Relaxed crystal structures

GeSe2 (C2/c), relaxed in r2SCAN+rVV10:
{"group": "C2/c", "cell": {"a": 8.1, "b": 9.315, "c": 6.158, "beta": 131.47}, "sites": [["Ge", "4e", 0, -0.002, 0.25], ["Se", "8f", 0.2217, 0.1291, 0.1956]]}
